Relaxed surfaces of Al3Co2MnFe (I4mm)

Miller indices refer to the conventional cell with roughly a = 2.8 Å, c = 21.1 Å. A slab's termination, or an adsorbate's site, needn't be the most stable one. Unless it was free, the lattice is the bulk crystal's, which may come from another functional.

A (001) slab (12 Al, 8 Co, 4 Fe and 4 Mn atoms), relaxed in r2SCAN with the first 16 atoms held:
28
Lattice="3.954 0 0 0 3.9705 0 0 0 33.6663" pbc="T T F"
Co 1.977 0 11.499
Co 0 1.985 11.499
Al 0 0 12.965
Al 1.977 1.985 12.965
Fe 1.977 0 14.525
Fe 0 1.985 14.525
Mn 0 0 15.955
Mn 1.977 1.985 15.955
Al 1.977 0 17.711
Al 0 1.985 17.711
Co 0 0 19.152
Co 1.977 1.985 19.152
Al 1.977 0 20.619
Al 0 1.985 20.619
Co 0 0 22.07
Co 1.977 1.985 22.07
Al 0 0 7.18
Al 1.977 1.985 7.18
Co 1.977 0 8.542
Co 0 1.985 8.542
Al 0 0 10.061
Al 1.977 1.985 10.061
Al 1.977 0 23.526
Al 0 1.985 23.526
Fe 0 0 25.165
Fe 1.977 1.985 25.165
Mn 1.977 0 26.809
Mn 0 1.985 26.809

A (107) slab (36 Al, 24 Co, 12 Fe and 12 Mn atoms), relaxed in r2SCAN with the first 28 atoms held:
84
Lattice="5.6035 0 0 1.4416 14.4188 0 0 0 24.7171" pbc="T T F"
Mn 2.778 0.519 11.248
Mn 5.58 0.519 11.248
Al 1.395 6.797 11.339
Al 4.197 6.797 11.339
Co 2.802 8.813 11.299
Co 5.604 8.813 11.299
Al 1.407 10.84 11.268
Al 4.208 10.84 11.268
Fe 2.813 12.937 11.302
Fe 5.615 12.937 11.302
Al 1.383 2.759 11.415
Al 4.185 2.759 11.415
Co 2.79 4.769 11.368
Co 5.592 4.769 11.368
Al 1.395 8.935 13.322
Al 4.197 8.935 13.322
Mn 1.407 13.033 13.302
Mn 4.208 13.033 13.302
Co 2.778 2.863 13.422
Co 5.58 2.863 13.422
Al 1.383 4.891 13.393
Al 4.185 4.891 13.393
Co 2.79 6.908 13.353
Co 5.592 6.908 13.353
Fe 2.802 11.031 13.356
Fe 5.604 11.031 13.356
Al 1.372 0.854 13.469
Al 4.174 0.854 13.469
Mn 2.771 4.459 7.034
Mn 5.573 4.459 7.033
Al 2.808 0.218 7.095
Al 5.61 0.218 7.094
Fe 1.434 2.337 7.113
Fe 4.236 2.338 7.117
Al 1.415 10.685 7.173
Al 4.217 10.685 7.173
Co 2.828 12.671 7.244
Co 5.63 12.671 7.244
Al 1.403 6.761 7.263
Al 4.204 6.761 7.263
Co 2.809 8.712 7.347
Co 5.61 8.712 7.347
Fe 1.392 0.45 9.249
Fe 4.194 0.45 9.249
Mn 2.803 2.458 9.169
Mn 5.605 2.458 9.169
Al 1.419 12.763 9.215
Al 4.221 12.763 9.215
Co 2.802 6.694 9.33
Co 5.603 6.694 9.33
Al 1.405 8.745 9.299
Al 4.207 8.745 9.299
Co 2.812 10.746 9.278
Co 5.614 10.746 9.278
Al 1.399 4.716 9.352
Al 4.201 4.715 9.352
Co 2.772 0.948 15.447
Co 5.574 0.949 15.447
Al 1.378 2.957 15.441
Al 4.18 2.957 15.44
Co 2.783 4.981 15.387
Co 5.586 4.983 15.388
Al 1.379 6.986 15.375
Al 4.179 6.988 15.378
Fe 2.785 9.094 15.406
Fe 5.588 9.093 15.406
Mn 1.397 11.112 15.378
Mn 4.198 11.111 15.379
Al 2.804 13.362 15.519
Al 5.606 13.362 15.52
Co 2.784 3.039 17.403
Co 5.584 3.038 17.403
Al 1.394 5.006 17.467
Al 4.195 5.009 17.464
Fe 2.879 7.155 17.535
Fe 5.685 7.155 17.531
Mn 1.391 9.273 17.454
Mn 4.193 9.272 17.452
Co 1.404 13.484 17.47
Co 4.204 13.482 17.47
Al 1.373 1.054 17.554
Al 4.174 1.052 17.554
Al 2.795 11.539 17.697
Al 5.598 11.539 17.697

A (110) slab (18 Al, 12 Co, 6 Fe and 6 Mn atoms), relaxed in r2SCAN:
42
Lattice="3.954 0 0 -1.977 10.5709 0 0 0 24.2063" pbc="T T F"
Al 0 7.731 7.019
Al 1.977 2.843 7.05
Mn 1.977 6.023 7.087
Al 0 10.562 7.101
Co 0 1.432 7.155
Fe 0 4.421 7.15
Co 1.977 9.092 7.16
Co 1.977 1.432 9.149
Al 0 2.844 9.13
Fe 1.977 4.454 9.062
Mn 0 5.937 9.108
Al 1.977 7.716 9.127
Al 1.977 10.564 9.117
Co 0 9.108 9.151
Al 1.977 0 11.106
Co 0 1.447 11.127
Al 1.977 2.922 11.095
Fe 0 4.475 11.1
Mn 1.977 5.904 11.083
Al 0 7.668 11.119
Co 1.977 9.112 11.123
Al 0 0 13.1
Co 1.977 1.447 13.079
Al 0 2.921 13.111
Fe 1.977 4.475 13.106
Mn 0 5.904 13.123
Al 1.977 7.668 13.087
Co 0 9.112 13.083
Co 0 1.432 15.058
Al 1.977 2.844 15.076
Fe 0 4.454 15.144
Mn 1.977 5.937 15.098
Al 0 7.716 15.079
Co 1.977 9.107 15.055
Al 0 10.564 15.089
Co 0 9.092 17.046
Co 1.977 1.431 17.051
Fe 1.977 4.42 17.056
Mn 0 6.023 17.12
Al 1.977 10.562 17.105
Al 0 2.842 17.156
Al 1.977 7.73 17.187

A (105) slab (30 Al, 20 Co, 10 Fe and 10 Mn atoms), relaxed in r2SCAN with the first 26 atoms held:
70
Lattice="5.6035 0 0 -1.3718 12.6809 0 0 0 25.5802" pbc="T T F"
Co -0.035 2.946 10.864
Co 2.767 2.946 10.864
Al 1.36 0.971 11.235
Al 4.162 0.971 11.235
Mn 1.383 11.414 11.434
Mn 4.185 11.414 11.434
Fe -0.023 9.448 11.811
Fe 2.778 9.448 11.811
Al 1.372 7.374 12.117
Al 4.174 7.374 12.117
Co -0.035 5.379 12.476
Co 2.767 5.379 12.476
Al 1.36 3.395 12.842
Al 4.162 3.395 12.842
Co -0.047 1.399 13.199
Co 2.755 1.399 13.199
Al -0.023 12.104 13.571
Al 2.778 12.104 13.571
Mn 1.372 9.867 13.769
Mn 4.174 9.867 13.769
Fe -0.035 7.901 14.147
Fe 2.767 7.901 14.147
Al 1.36 5.826 14.453
Al 4.162 5.826 14.453
Co -0.047 3.831 14.811
Co 2.755 3.831 14.811
Fe 1.319 0.083 7.212
Fe 4.121 0.083 7.212
Al 1.425 10.537 7.366
Al 4.227 10.537 7.366
Co -0.001 8.582 7.83
Co 2.801 8.582 7.83
Al 1.388 6.561 8.113
Al 4.189 6.561 8.113
Co -0.02 4.581 8.566
Co 2.782 4.581 8.566
Al 1.383 2.572 8.774
Al 4.185 2.572 8.774
Mn 2.759 0.315 9.134
Mn 5.561 0.315 9.134
Fe -0.001 11.023 9.488
Fe 2.801 11.023 9.488
Al 1.386 8.929 9.77
Al 4.188 8.929 9.77
Co -0.022 6.944 10.164
Co 2.78 6.944 10.164
Al 1.373 4.957 10.502
Al 4.174 4.957 10.502
Al 1.348 1.845 15.185
Al 4.149 1.845 15.185
Co 1.371 12.526 15.505
Co 4.173 12.526 15.505
Al -0.037 10.555 15.902
Al 2.764 10.555 15.902
Mn 1.353 8.296 16.141
Mn 4.155 8.296 16.141
Fe -0.031 6.271 16.447
Fe 2.77 6.271 16.447
Al 1.341 4.228 16.875
Al 4.143 4.228 16.875
Co -0.059 2.241 17.127
Co 2.743 2.241 17.127
Al 1.339 0.275 17.552
Al 4.141 0.275 17.552
Co 1.363 10.965 17.808
Co 4.165 10.965 17.808
Mn 1.396 6.784 18.407
Mn 4.198 6.784 18.407
Al -0.041 9.102 18.405
Al 2.76 9.102 18.405
